Relaxed structures from a DFT study of H on S's site in free-standing monolayer 1T-HfS2

They can include metastable forms and reference structures, such as a clean host or a free molecule. Learned potentials proposed many of the starting structures, and made any amorphous part.

A slab (HHf36S71, charge +2, net moment 1 μB), relaxed in r2SCAN+rVV10:
108
Lattice="21.7999 0 0 -10.8999 18.8793 0 0 0 19" pbc="T T F"
S 1.845 1.032 7.944
S 19.952 1.032 7.943
S -0.001 4.229 7.944
S 3.674 4.22 8.023
S 18.124 4.22 8.021
S 10.899 16.734 8.022
S 5.476 1.06 8.093
S 16.321 1.06 8.091
S 7.27 4.201 8.147
S 14.527 4.202 8.146
S 5.456 7.344 8.147
S 16.341 7.343 8.146
S -1.841 7.36 8.092
S 1.838 7.36 8.092
S -0.001 10.497 8.134
S 9.085 13.628 8.146
S 12.713 13.629 8.146
S -7.264 16.754 8.093
S -3.628 16.778 8.135
S 3.624 16.778 8.134
S 7.261 16.753 8.091
S 9.089 1.057 8.151
S 12.708 1.057 8.15
S 10.899 4.203 8.168
S 9.086 7.345 8.178
S 12.712 7.344 8.178
S -3.645 10.491 8.15
S 3.643 10.491 8.15
S 7.272 10.485 8.167
S 10.899 10.485 8.177
S 14.526 10.486 8.167
S -5.455 13.625 8.151
S -1.82 13.635 8.154
S 1.816 13.635 8.154
S 5.452 13.625 8.15
S -0.002 16.784 8.154
Hf 1.86 3.174 9.281
Hf 19.937 3.172 9.281
Hf 10.898 18.831 9.283
Hf 3.629 0.002 9.466
Hf 18.166 0.001 9.466
Hf 0 6.293 9.467
Hf 10.898 0 9.593
Hf 5.459 3.136 9.558
Hf 9.084 3.147 9.596
Hf 12.712 3.147 9.596
Hf 16.337 3.137 9.555
Hf -3.631 6.308 9.556
Hf 3.63 6.309 9.558
Hf 7.264 6.292 9.598
Hf 10.899 6.295 9.62
Hf 14.535 6.292 9.6
Hf -5.453 9.442 9.595
Hf -1.814 9.442 9.562
Hf 1.811 9.443 9.561
Hf 5.451 9.442 9.596
Hf 9.083 9.439 9.62
Hf 12.714 9.439 9.619
Hf -7.267 12.584 9.597
Hf -3.634 12.588 9.593
Hf -0.001 12.588 9.589
Hf 3.631 12.587 9.592
Hf 7.265 12.584 9.596
Hf 10.898 12.589 9.599
Hf -9.072 15.728 9.556
Hf -5.448 15.737 9.563
Hf -1.817 15.732 9.59
Hf 1.814 15.732 9.589
Hf 5.445 15.736 9.561
Hf 9.068 15.729 9.555
Hf -3.636 18.874 9.564
Hf 3.632 18.875 9.562
H -0.004 2.095 10.032
S 3.509 2.117 10.878
S 18.288 2.117 10.876
S -1.773 5.128 10.876
S 1.77 5.129 10.877
S -9.163 17.929 10.877
S 9.159 17.928 10.877
S 7.231 2.095 11.01
S 10.899 2.098 11.034
S 14.567 2.095 11.008
S 5.413 5.225 10.997
S 9.071 5.238 11.042
S 12.726 5.238 11.042
S 16.384 5.224 10.996
S -0.001 8.338 10.966
S -3.615 8.363 11.008
S 3.612 8.363 11.009
S 7.254 8.385 11.042
S 14.544 8.385 11.042
S -5.452 11.537 11.033
S -1.817 11.522 11.019
S 1.813 11.522 11.019
S 5.449 11.538 11.033
S 9.081 11.551 11.042
S 12.715 11.551 11.042
S -7.283 14.716 11.009
S -3.647 14.693 11.019
S -0.002 14.684 11.027
S 3.644 14.693 11.019
S 7.28 14.716 11.008
S 10.898 14.725 10.997
S -1.832 17.837 11.02
S 1.829 17.837 11.019
S -5.497 17.857 10.967
S 5.495 17.857 10.966
S 10.899 8.391 11.057

A slab (HHf36S71, charge +1), relaxed in r2SCAN+rVV10:
108
Lattice="21.7999 0 0 -10.8999 18.8793 0 0 0 19" pbc="T T F"
S 1.846 1.032 7.932
S 19.955 1.032 7.933
S 0.001 4.227 7.933
S 3.678 4.221 8.016
S 18.121 4.222 8.015
S 10.901 16.732 8.018
S 5.476 1.063 8.085
S 9.09 1.062 8.144
S 12.71 1.062 8.144
S 16.324 1.064 8.085
S 7.272 4.205 8.149
S 14.529 4.205 8.149
S 5.461 7.341 8.149
S 16.339 7.341 8.15
S -1.842 7.357 8.085
S 1.842 7.357 8.085
S -3.648 10.488 8.145
S 0 10.494 8.122
S 3.648 10.488 8.144
S -5.458 13.623 8.145
S -1.82 13.633 8.141
S 1.82 13.633 8.14
S 5.458 13.623 8.144
S -7.266 16.753 8.086
S -3.629 16.779 8.123
S 0 16.785 8.14
S 3.629 16.779 8.122
S 7.267 16.752 8.085
S 10.9 4.207 8.172
S 9.089 7.345 8.188
S 12.712 7.345 8.189
S 7.277 10.483 8.172
S 10.9 10.484 8.189
S 14.523 10.483 8.173
S 9.09 13.627 8.15
S 12.711 13.626 8.15
Hf 1.862 3.172 9.268
Hf 19.934 3.174 9.268
Hf 10.903 18.83 9.273
Hf 3.636 -0.001 9.457
Hf 18.166 0.001 9.456
Hf 0.001 6.294 9.455
Hf 1.812 9.444 9.549
Hf 10.901 -0.001 9.58
Hf 5.462 3.135 9.554
Hf 9.087 3.148 9.595
Hf 12.712 3.147 9.596
Hf 16.334 3.137 9.553
Hf -3.631 6.31 9.556
Hf 3.632 6.309 9.556
Hf 7.266 6.293 9.607
Hf 10.9 6.295 9.631
Hf 14.533 6.294 9.609
Hf -5.452 9.443 9.596
Hf -1.812 9.443 9.551
Hf 5.453 9.443 9.596
Hf 9.085 9.439 9.631
Hf 12.715 9.44 9.631
Hf -7.265 12.584 9.599
Hf -3.631 12.587 9.582
Hf 0.001 12.588 9.573
Hf 3.632 12.587 9.581
Hf 7.266 12.584 9.597
Hf 10.899 12.588 9.609
Hf -9.069 15.727 9.554
Hf -5.443 15.734 9.552
Hf -1.814 15.731 9.573
Hf 1.815 15.731 9.573
Hf 5.444 15.735 9.551
Hf 9.069 15.729 9.556
Hf -3.63 18.873 9.552
Hf 3.632 18.873 9.551
H 0.005 2.092 10.024
S 3.506 2.115 10.869
S 18.295 2.116 10.868
S -1.768 5.124 10.867
S 1.767 5.124 10.868
S -9.161 17.935 10.87
S 9.161 17.934 10.87
S 7.23 2.091 11.004
S 10.9 2.092 11.029
S 14.57 2.091 11.004
S 5.41 5.221 10.996
S 9.071 5.233 11.047
S 12.729 5.233 11.048
S 16.39 5.221 10.997
S 0 8.338 10.955
S -3.608 8.363 11.005
S 3.609 8.363 11.004
S 7.251 8.385 11.047
S 14.55 8.386 11.048
S -5.445 11.54 11.03
S -1.813 11.523 11.005
S 1.813 11.523 11.005
S 5.446 11.54 11.029
S 9.08 11.554 11.048
S 12.72 11.554 11.049
S -7.278 14.72 11.005
S -3.643 14.694 11.006
S 0 14.684 11.01
S 3.644 14.694 11.005
S 7.279 14.72 11.005
S 10.9 14.731 10.998
S -1.83 17.835 11.005
S 1.831 17.835 11.005
S -5.495 17.857 10.956
S 5.496 17.857 10.955
S 10.9 8.391 11.068

A slab (HHf36S71, net moment 1 μB), relaxed in r2SCAN+rVV10:
108
Lattice="21.7999 0 0 -10.8999 18.8793 0 0 0 19" pbc="T T F"
S 1.851 1.027 7.941
S 19.951 1.027 7.939
S 0.002 4.232 7.937
S 3.671 4.217 8.006
S 18.129 4.216 7.998
S 10.9 16.737 8.011
S 5.475 1.059 8.088
S 9.089 1.058 8.145
S 12.709 1.057 8.141
S 16.325 1.058 8.082
S 7.27 4.204 8.144
S 14.528 4.204 8.137
S 5.46 7.342 8.144
S 16.339 7.342 8.136
S -1.839 7.358 8.077
S 1.841 7.358 8.082
S -3.646 10.491 8.139
S 0.001 10.495 8.118
S 3.647 10.49 8.144
S -5.457 13.625 8.147
S -1.819 13.634 8.145
S 1.82 13.633 8.146
S 5.457 13.624 8.148
S 9.089 13.627 8.15
S 12.71 13.628 8.149
S -7.265 16.753 8.091
S -3.63 16.779 8.125
S 0 16.784 8.146
S 3.629 16.777 8.122
S 7.266 16.752 8.088
S 10.898 4.204 8.156
S 9.086 7.345 8.178
S 12.711 7.345 8.174
S 7.275 10.485 8.162
S 10.899 10.486 8.181
S 14.524 10.487 8.158
Hf 1.86 3.17 9.281
Hf 19.938 3.171 9.274
Hf 10.901 18.832 9.285
Hf 3.632 0.001 9.468
Hf 18.168 0.002 9.463
Hf 16.34 3.137 9.543
Hf -3.629 6.306 9.542
Hf 0 6.291 9.457
Hf -1.814 9.439 9.547
Hf 10.9 0 9.583
Hf 5.457 3.137 9.551
Hf 9.084 3.148 9.592
Hf 12.714 3.148 9.586
Hf 3.629 6.304 9.552
Hf 7.264 6.292 9.598
Hf 10.9 6.295 9.617
Hf 14.536 6.292 9.592
Hf -5.453 9.44 9.585
Hf 1.813 9.439 9.551
Hf 5.452 9.44 9.593
Hf 9.084 9.439 9.622
Hf 12.715 9.439 9.618
Hf -7.267 12.585 9.597
Hf -3.633 12.586 9.583
Hf 0 12.586 9.578
Hf 3.633 12.586 9.586
Hf 7.267 12.584 9.597
Hf 10.899 12.589 9.604
Hf -9.073 15.73 9.555
Hf -5.449 15.735 9.559
Hf -1.817 15.732 9.58
Hf 1.817 15.732 9.58
Hf 5.449 15.735 9.557
Hf 9.072 15.732 9.557
Hf -3.634 18.877 9.558
Hf 3.635 18.877 9.552
H 0.002 2.095 10.021
S 3.508 2.116 10.877
S 18.29 2.117 10.87
S -1.77 5.129 10.867
S 1.767 5.129 10.872
S -9.16 17.931 10.88
S 9.159 17.932 10.878
S 7.229 2.095 11.012
S 10.901 2.095 11.025
S 14.571 2.095 11.006
S 5.413 5.223 10.995
S 9.072 5.235 11.039
S 12.73 5.234 11.035
S 16.387 5.223 10.986
S -0.002 8.337 10.955
S -3.611 8.359 11.003
S 3.61 8.36 11.01
S 7.252 8.384 11.042
S 14.549 8.383 11.036
S -5.445 11.536 11.026
S -1.815 11.52 11.006
S 1.813 11.521 11.009
S 5.446 11.538 11.03
S 9.081 11.551 11.045
S 12.719 11.55 11.043
S -7.282 14.717 11.016
S -3.644 14.691 11.011
S 0 14.683 11.021
S 3.644 14.693 11.012
S 7.281 14.718 11.016
S 10.9 14.726 11.001
S -1.829 17.836 11.011
S 1.831 17.837 11.009
S -5.496 17.857 10.965
S 5.495 17.858 10.961
S 10.901 8.389 11.063

A slab (HHf36S71, charge +1), relaxed in HSE06:
108
Lattice="21.8967 0 0 -10.9484 18.9631 0 0 0 19" pbc="T T F"
S 1.857 1.036 7.937
S 20.042 1.036 7.937
S 0.001 4.248 7.939
S 3.696 4.241 8.021
S 18.201 4.241 8.021
S 10.948 16.804 8.021
S 5.5 1.068 8.094
S 16.397 1.069 8.093
S -1.85 7.388 8.095
S 1.851 7.388 8.095
S 0 10.54 8.133
S -7.298 16.827 8.094
S 7.299 16.827 8.093
S -3.645 16.853 8.132
S 0 16.859 8.15
S 3.645 16.853 8.132
S 9.13 1.066 8.152
S 12.767 1.066 8.152
S 7.303 4.223 8.156
S 10.949 4.225 8.177
S 14.594 4.223 8.156
S 5.484 7.373 8.156
S 9.128 7.377 8.192
S 12.77 7.377 8.193
S 16.413 7.373 8.157
S -3.663 10.534 8.153
S 3.663 10.534 8.153
S 7.308 10.53 8.177
S 10.949 10.53 8.192
S 14.589 10.53 8.178
S -5.481 13.684 8.153
S -1.827 13.693 8.15
S 1.828 13.693 8.15
S 5.482 13.684 8.152
S 9.13 13.688 8.155
S 12.768 13.688 8.156
Hf 1.874 3.188 9.267
Hf 20.021 3.188 9.267
Hf 10.95 18.91 9.27
Hf 3.651 0 9.461
Hf 18.247 0.001 9.46
Hf 0.001 6.322 9.462
Hf 10.949 -0.002 9.584
Hf 5.488 3.149 9.559
Hf 9.127 3.161 9.598
Hf 12.768 3.161 9.599
Hf 16.406 3.151 9.557
Hf -3.648 6.338 9.56
Hf 3.649 6.338 9.561
Hf 7.299 6.32 9.609
Hf 10.949 6.323 9.63
Hf 14.599 6.321 9.611
Hf -5.477 9.485 9.599
Hf -1.82 9.485 9.558
Hf 1.821 9.485 9.557
Hf 5.478 9.485 9.599
Hf 9.126 9.481 9.63
Hf 12.771 9.481 9.63
Hf -7.298 12.639 9.6
Hf -3.648 12.643 9.586
Hf 0.001 12.644 9.58
Hf 3.649 12.643 9.585
Hf 7.299 12.639 9.598
Hf 10.948 12.644 9.609
Hf -9.109 15.796 9.557
Hf -5.468 15.804 9.557
Hf -1.822 15.801 9.579
Hf 1.823 15.801 9.579
Hf 5.469 15.804 9.556
Hf 9.109 15.798 9.557
Hf -3.647 18.956 9.558
Hf 3.648 18.957 9.556
H 0.001 2.101 10.014
S 3.519 2.125 10.867
S 18.377 2.126 10.866
S -1.775 5.144 10.867
S 1.776 5.144 10.868
S -9.204 18.014 10.867
S 9.205 18.015 10.866
S 7.263 2.1 11.005
S 10.949 2.103 11.028
S 14.634 2.1 11.005
S 5.435 5.244 10.997
S 16.463 5.244 10.997
S 9.112 5.257 11.045
S 12.785 5.257 11.045
S -3.626 8.4 11.006
S 0.001 8.373 10.958
S 3.626 8.4 11.005
S 7.284 8.423 11.045
S 14.613 8.423 11.045
S -5.47 11.591 11.029
S -1.821 11.574 11.007
S 1.822 11.574 11.007
S 5.471 11.591 11.028
S 9.121 11.604 11.044
S 12.776 11.604 11.045
S 0.001 14.749 11.013
S -7.312 14.784 11.004
S -3.66 14.759 11.007
S 3.661 14.759 11.006
S 7.312 14.784 11.004
S 10.948 14.795 10.996
S -5.521 17.937 10.957
S -1.838 17.914 11.007
S 1.839 17.914 11.006
S 5.521 17.937 10.956
S 10.949 8.428 11.063

A slab (HHf36S71, net moment 1 μB), relaxed in HSE06:
108
Lattice="21.8967 0 0 -10.9484 18.9631 0 0 0 19" pbc="T T F"
S 1.862 1.036 7.949
S 20.036 1.037 7.952
S 3.685 4.235 8.015
S 18.211 4.236 8.02
S 0 4.252 7.96
S 10.949 16.816 8.005
S 5.5 1.065 8.095
S 16.397 1.067 8.099
S 7.301 4.221 8.149
S -1.847 7.389 8.104
S 1.846 7.389 8.1
S 5.48 7.371 8.148
S -0.001 10.539 8.138
S 5.477 13.687 8.149
S 9.129 13.69 8.143
S 12.769 13.69 8.143
S -7.295 16.831 8.092
S 7.296 16.832 8.093
S -3.644 16.854 8.133
S 3.644 16.855 8.134
S 9.13 1.062 8.153
S 12.768 1.062 8.155
S 10.949 4.22 8.162
S 14.596 4.222 8.154
S 9.126 7.375 8.175
S 12.773 7.374 8.178
S 16.416 7.371 8.155
S -3.659 10.535 8.156
S 3.658 10.535 8.152
S 7.304 10.531 8.157
S 10.949 10.532 8.173
S 14.594 10.531 8.161
S -5.477 13.686 8.151
S -1.826 13.694 8.158
S 1.825 13.694 8.158
S 0 16.858 8.157
Hf 1.87 3.185 9.294
Hf 20.025 3.186 9.295
Hf 10.949 18.915 9.283
Hf 3.647 0.002 9.47
Hf 18.251 0.003 9.472
Hf 0.001 6.317 9.478
Hf -9.114 15.802 9.547
Hf 9.114 15.802 9.547
Hf 7.297 -0.002 9.562
Hf 10.949 0.001 9.59
Hf 14.6 -0.001 9.564
Hf 5.481 3.151 9.555
Hf 9.124 3.162 9.592
Hf 12.771 3.162 9.595
Hf 16.414 3.152 9.561
Hf -3.645 6.332 9.564
Hf 3.646 6.331 9.558
Hf 7.296 6.319 9.595
Hf 10.949 6.323 9.612
Hf 14.601 6.319 9.602
Hf -5.476 9.482 9.595
Hf -1.822 9.48 9.568
Hf 1.822 9.48 9.565
Hf 5.477 9.482 9.59
Hf 9.125 9.481 9.609
Hf 12.771 9.481 9.611
Hf -7.3 12.641 9.589
Hf -3.65 12.642 9.59
Hf 0 12.641 9.59
Hf 3.65 12.642 9.588
Hf 7.3 12.641 9.586
Hf 10.948 12.647 9.591
Hf -5.474 15.805 9.559
Hf -1.825 15.803 9.587
Hf 1.826 15.803 9.588
Hf 5.475 15.806 9.559
H 0.004 2.097 10.025
S 3.527 2.123 10.881
S 18.371 2.123 10.883
S -1.778 5.15 10.885
S 1.779 5.15 10.883
S -9.202 18.008 10.873
S 9.203 18.008 10.873
S 7.263 2.105 11.011
S 10.947 2.105 11.026
S 14.633 2.105 11.015
S 5.44 5.247 10.994
S 16.457 5.247 11.001
S 9.113 5.26 11.033
S 12.782 5.26 11.036
S -3.631 8.399 11.017
S 0.001 8.376 10.97
S 3.632 8.398 11.012
S 7.288 8.423 11.031
S 14.608 8.424 11.036
S -5.474 11.591 11.025
S -1.824 11.575 11.016
S 1.825 11.574 11.014
S 5.475 11.59 11.021
S 9.123 11.603 11.028
S 12.774 11.603 11.03
S 0 14.75 11.024
S -7.317 14.783 11.006
S -3.662 14.758 11.012
S 3.663 14.757 11.011
S 7.318 14.782 11.005
S 10.949 14.791 10.987
S -5.52 17.935 10.963
S -1.838 17.916 11.013
S 1.838 17.916 11.014
S 5.521 17.935 10.965
S 10.948 8.429 11.051

A slab (HHf36S71, charge -1), relaxed in r2SCAN+rVV10:
108
Lattice="21.7999 0 0 -10.8999 18.8793 0 0 0 19" pbc="T T F"
S 19.95 1.025 7.945
S 0.004 4.236 7.946
S 1.858 1.025 7.955
S 3.667 4.212 8.002
S 18.137 4.213 7.984
S 10.903 16.745 8.002
S 5.475 1.056 8.099
S 12.707 1.053 8.141
S 16.326 1.054 8.078
S 7.268 4.201 8.144
S 10.896 4.2 8.141
S 14.529 4.202 8.125
S 5.458 7.34 8.141
S 16.342 7.343 8.125
S -1.833 7.36 8.077
S 1.84 7.359 8.085
S -3.641 10.495 8.14
S 0.003 10.497 8.12
S 3.644 10.491 8.146
S 7.272 10.486 8.147
S 14.528 10.49 8.142
S 5.454 13.625 8.146
S 9.089 13.629 8.142
S 12.713 13.631 8.145
S -7.26 16.757 8.099
S -3.628 16.779 8.134
S 3.628 16.775 8.12
S 7.264 16.754 8.085
S 9.087 1.054 8.152
S 9.083 7.343 8.165
S 12.713 7.344 8.157
S 10.899 10.488 8.166
S -5.452 13.629 8.152
S -1.818 13.636 8.157
S 1.819 13.634 8.154
S -0.002 16.782 8.157
Hf 1.857 3.169 9.297
Hf 19.942 3.17 9.285
Hf 10.902 18.834 9.298
Hf 3.63 0.002 9.485
Hf 18.172 0.003 9.466
Hf 16.346 3.138 9.534
Hf -3.627 6.301 9.534
Hf 0.001 6.288 9.466
Hf 7.263 0.001 9.572
Hf 10.9 0.001 9.592
Hf 14.537 0 9.553
Hf 5.453 3.139 9.557
Hf 9.083 3.149 9.593
Hf 12.717 3.149 9.578
Hf 3.628 6.3 9.551
Hf 7.262 6.29 9.591
Hf 10.901 6.294 9.601
Hf 14.539 6.29 9.575
Hf -1.815 9.436 9.552
Hf 1.816 9.436 9.558
Hf 5.452 9.438 9.589
Hf 9.085 9.439 9.608
Hf 12.716 9.439 9.601
Hf 16.349 9.438 9.578
Hf -7.268 12.586 9.593
Hf -3.634 12.586 9.592
Hf 0.001 12.584 9.589
Hf 3.636 12.585 9.59
Hf 7.269 12.585 9.589
Hf 10.9 12.592 9.592
Hf -9.075 15.734 9.557
Hf -5.453 15.736 9.571
Hf -1.819 15.734 9.596
Hf 1.819 15.734 9.589
Hf 5.453 15.736 9.559
Hf 9.074 15.735 9.551
H 0 2.097 10.024
S 3.511 2.116 10.891
S 18.285 2.116 10.873
S -1.773 5.133 10.873
S 1.768 5.133 10.883
S -9.16 17.928 10.891
S 9.155 17.928 10.883
S 7.231 2.1 11.028
S 10.905 2.098 11.025
S 14.573 2.099 11.008
S 5.417 5.227 10.998
S 9.075 5.239 11.033
S 12.732 5.238 11.023
S 16.384 5.225 10.976
S -0.001 8.337 10.963
S -3.615 8.355 11.008
S 3.614 8.358 11.02
S 7.256 8.385 11.035
S 14.547 8.381 11.023
S -5.448 11.533 11.025
S -1.815 11.518 11.015
S 1.817 11.521 11.017
S 5.449 11.538 11.027
S 9.083 11.55 11.035
S 12.717 11.547 11.034
S -7.286 14.714 11.028
S -3.645 14.689 11.025
S 0.003 14.682 11.038
S 3.648 14.692 11.017
S 7.285 14.717 11.02
S 10.898 14.722 10.998
S -1.827 17.838 11.025
S 1.834 17.839 11.016
S -5.495 17.856 10.981
S 5.496 17.859 10.963
S 10.903 8.389 11.055

A slab (HHf36S71, charge -2, net moment 1 μB), relaxed in r2SCAN+rVV10:
108
Lattice="21.7999 0 0 -10.8999 18.8793 0 0 0 19" pbc="T T F"
S 1.853 1.031 7.973
S 19.954 1.028 7.96
S 0.006 4.235 7.958
S 3.659 4.212 8.009
S 18.144 4.211 7.995
S 10.901 16.755 8.016
S 5.47 1.058 8.094
S 9.085 1.056 8.141
S 12.711 1.054 8.128
S 16.331 1.056 8.085
S 7.264 4.202 8.132
S 10.897 4.2 8.131
S 14.534 4.202 8.118
S 5.455 7.341 8.137
S 9.081 7.345 8.148
S 12.715 7.346 8.147
S 16.347 7.343 8.118
S -1.831 7.36 8.081
S 1.838 7.358 8.083
S -3.639 10.496 8.13
S 0.002 10.497 8.116
S 3.643 10.492 8.135
S 7.269 10.491 8.14
S 14.53 10.494 8.134
S -5.453 13.634 8.144
S -1.817 13.638 8.14
S 1.819 13.636 8.146
S 5.455 13.63 8.137
S 9.09 13.637 8.143
S 12.712 13.638 8.137
S -7.262 16.763 8.098
S -3.631 16.783 8.126
S 0 16.784 8.141
S 3.63 16.779 8.119
S 7.267 16.759 8.091
S 10.899 10.494 8.152
Hf 1.858 3.171 9.32
Hf 19.947 3.172 9.308
Hf 10.903 18.836 9.321
Hf 3.631 0.006 9.495
Hf 18.173 0.004 9.481
Hf 16.348 3.142 9.539
Hf -3.626 6.303 9.538
Hf 0.003 6.292 9.475
Hf 7.264 0.004 9.566
Hf 10.901 0.003 9.581
Hf 14.538 0.003 9.553
Hf 5.454 3.141 9.557
Hf 9.084 3.15 9.581
Hf 12.717 3.15 9.572
Hf 3.63 6.3 9.554
Hf 7.263 6.292 9.583
Hf 10.901 6.296 9.589
Hf 14.54 6.292 9.57
Hf -5.449 9.441 9.572
Hf -1.813 9.439 9.551
Hf 1.818 9.437 9.557
Hf 5.452 9.439 9.584
Hf 9.085 9.44 9.596
Hf 12.717 9.441 9.59
Hf -7.265 12.588 9.586
Hf -3.632 12.589 9.582
Hf 0.002 12.586 9.58
Hf 3.636 12.587 9.584
Hf 7.27 12.587 9.587
Hf 10.902 12.593 9.589
Hf -9.073 15.735 9.562
Hf -5.451 15.739 9.566
Hf -1.817 15.736 9.585
Hf 1.819 15.736 9.581
Hf 5.454 15.737 9.561
Hf 9.076 15.736 9.561
H -0.002 2.103 10.049
S 3.519 2.119 10.908
S 18.283 2.119 10.892
S -1.771 5.14 10.891
S 1.774 5.142 10.897
S -9.154 17.926 10.91
S 9.155 17.926 10.901
S 7.239 2.102 11.022
S 10.905 2.1 11.02
S 14.571 2.102 11.007
S 5.424 5.231 11.004
S 9.08 5.241 11.023
S 12.73 5.24 11.02
S 16.383 5.229 10.98
S 0.001 8.345 10.971
S -3.614 8.361 11.008
S 3.62 8.364 11.019
S 7.26 8.387 11.031
S 10.905 8.39 11.042
S 14.547 8.385 11.02
S -5.445 11.536 11.024
S -1.813 11.523 11.01
S 1.818 11.525 11.018
S 5.451 11.538 11.023
S 9.085 11.548 11.035
S 12.721 11.546 11.027
S -7.279 14.712 11.025
S -3.64 14.691 11.022
S 0.005 14.684 11.028
S 3.646 14.692 11.019
S 7.285 14.714 11.023
S 10.902 14.719 11.008
S -1.823 17.839 11.022
S 1.832 17.84 11.01
S -5.485 17.855 10.982
S 5.492 17.859 10.976

A slab (HHf36S71, charge +1), relaxed in rev-vdW-DF2:
108
Lattice="21.7761 0 0 -10.888 18.8586 0 0 0 19" pbc="T T F"
S 1.847 1.029 7.908
S 19.927 1.031 7.916
S -0.003 4.227 7.916
S 3.68 4.221 8.001
S 18.099 4.219 8.012
S 10.887 16.705 8.003
S 5.472 1.067 8.064
S 9.081 1.066 8.124
S 12.698 1.066 8.127
S 16.306 1.067 8.072
S 7.265 4.204 8.14
S 14.514 4.203 8.145
S -1.845 7.346 8.073
S 1.844 7.347 8.069
S 5.458 7.332 8.142
S 16.32 7.331 8.146
S -3.648 10.472 8.128
S 0 10.479 8.099
S 3.649 10.473 8.126
S -5.456 13.604 8.125
S -1.819 13.617 8.114
S 1.82 13.617 8.114
S 5.457 13.606 8.127
S 9.082 13.609 8.143
S 12.694 13.608 8.142
S -7.262 16.729 8.066
S 7.262 16.731 8.07
S -3.626 16.761 8.096
S 0.001 16.768 8.113
S 3.627 16.762 8.099
S 10.89 4.206 8.164
S 9.08 7.338 8.186
S 12.698 7.337 8.187
S 7.272 10.469 8.165
S 10.888 10.47 8.187
S 14.505 10.469 8.165
Hf 1.863 3.171 9.255
Hf 19.915 3.169 9.27
Hf 10.889 18.805 9.26
Hf 3.63 0 9.443
Hf 18.147 0.001 9.452
Hf 0.001 6.286 9.451
Hf -1.809 9.433 9.544
Hf 1.81 9.433 9.542
Hf -5.438 15.718 9.538
Hf 5.438 15.718 9.543
Hf -3.628 18.851 9.539
Hf 3.629 18.851 9.544
Hf 5.459 3.13 9.557
Hf 9.078 3.144 9.596
Hf 12.698 3.144 9.6
Hf 16.317 3.132 9.564
Hf -3.626 6.303 9.566
Hf 3.628 6.304 9.56
Hf 7.258 6.285 9.617
Hf 10.889 6.289 9.641
Hf 14.519 6.286 9.62
Hf -5.447 9.432 9.6
Hf 5.448 9.433 9.599
Hf 9.076 9.428 9.641
Hf 12.701 9.429 9.642
Hf -7.257 12.568 9.6
Hf -3.627 12.573 9.57
Hf 0 12.574 9.559
Hf 3.628 12.573 9.569
Hf 7.258 12.569 9.599
Hf 10.888 12.574 9.619
Hf -9.057 15.708 9.558
Hf -1.812 15.714 9.558
Hf 1.813 15.714 9.558
Hf 9.057 15.71 9.56
Hf 0.001 18.857 9.568
H 0 2.092 10.021
S 3.499 2.111 10.872
S 18.279 2.11 10.883
S -1.761 5.116 10.882
S 1.764 5.114 10.875
S -9.152 17.919 10.873
S 9.155 17.916 10.877
S 7.222 2.082 11.013
S 10.887 2.085 11.039
S 14.553 2.083 11.019
S 5.403 5.213 11.013
S 16.373 5.214 11.019
S 0.001 8.33 10.961
S -3.6 8.357 11.02
S 3.601 8.356 11.016
S -5.435 11.53 11.04
S -1.809 11.513 11.006
S 1.81 11.512 11.006
S 5.435 11.529 11.04
S -7.266 14.706 11.015
S -3.637 14.679 11.004
S 0 14.668 11.008
S 3.637 14.678 11.006
S 7.267 14.705 11.017
S 10.889 14.716 11.015
S -5.489 17.837 10.955
S -1.828 17.813 11.004
S 1.827 17.812 11.006
S 5.489 17.836 10.961
S 9.06 5.223 11.066
S 12.715 5.224 11.069
S 7.24 8.377 11.067
S 10.888 8.381 11.092
S 14.536 8.378 11.069
S 9.067 11.543 11.068
S 12.709 11.543 11.068
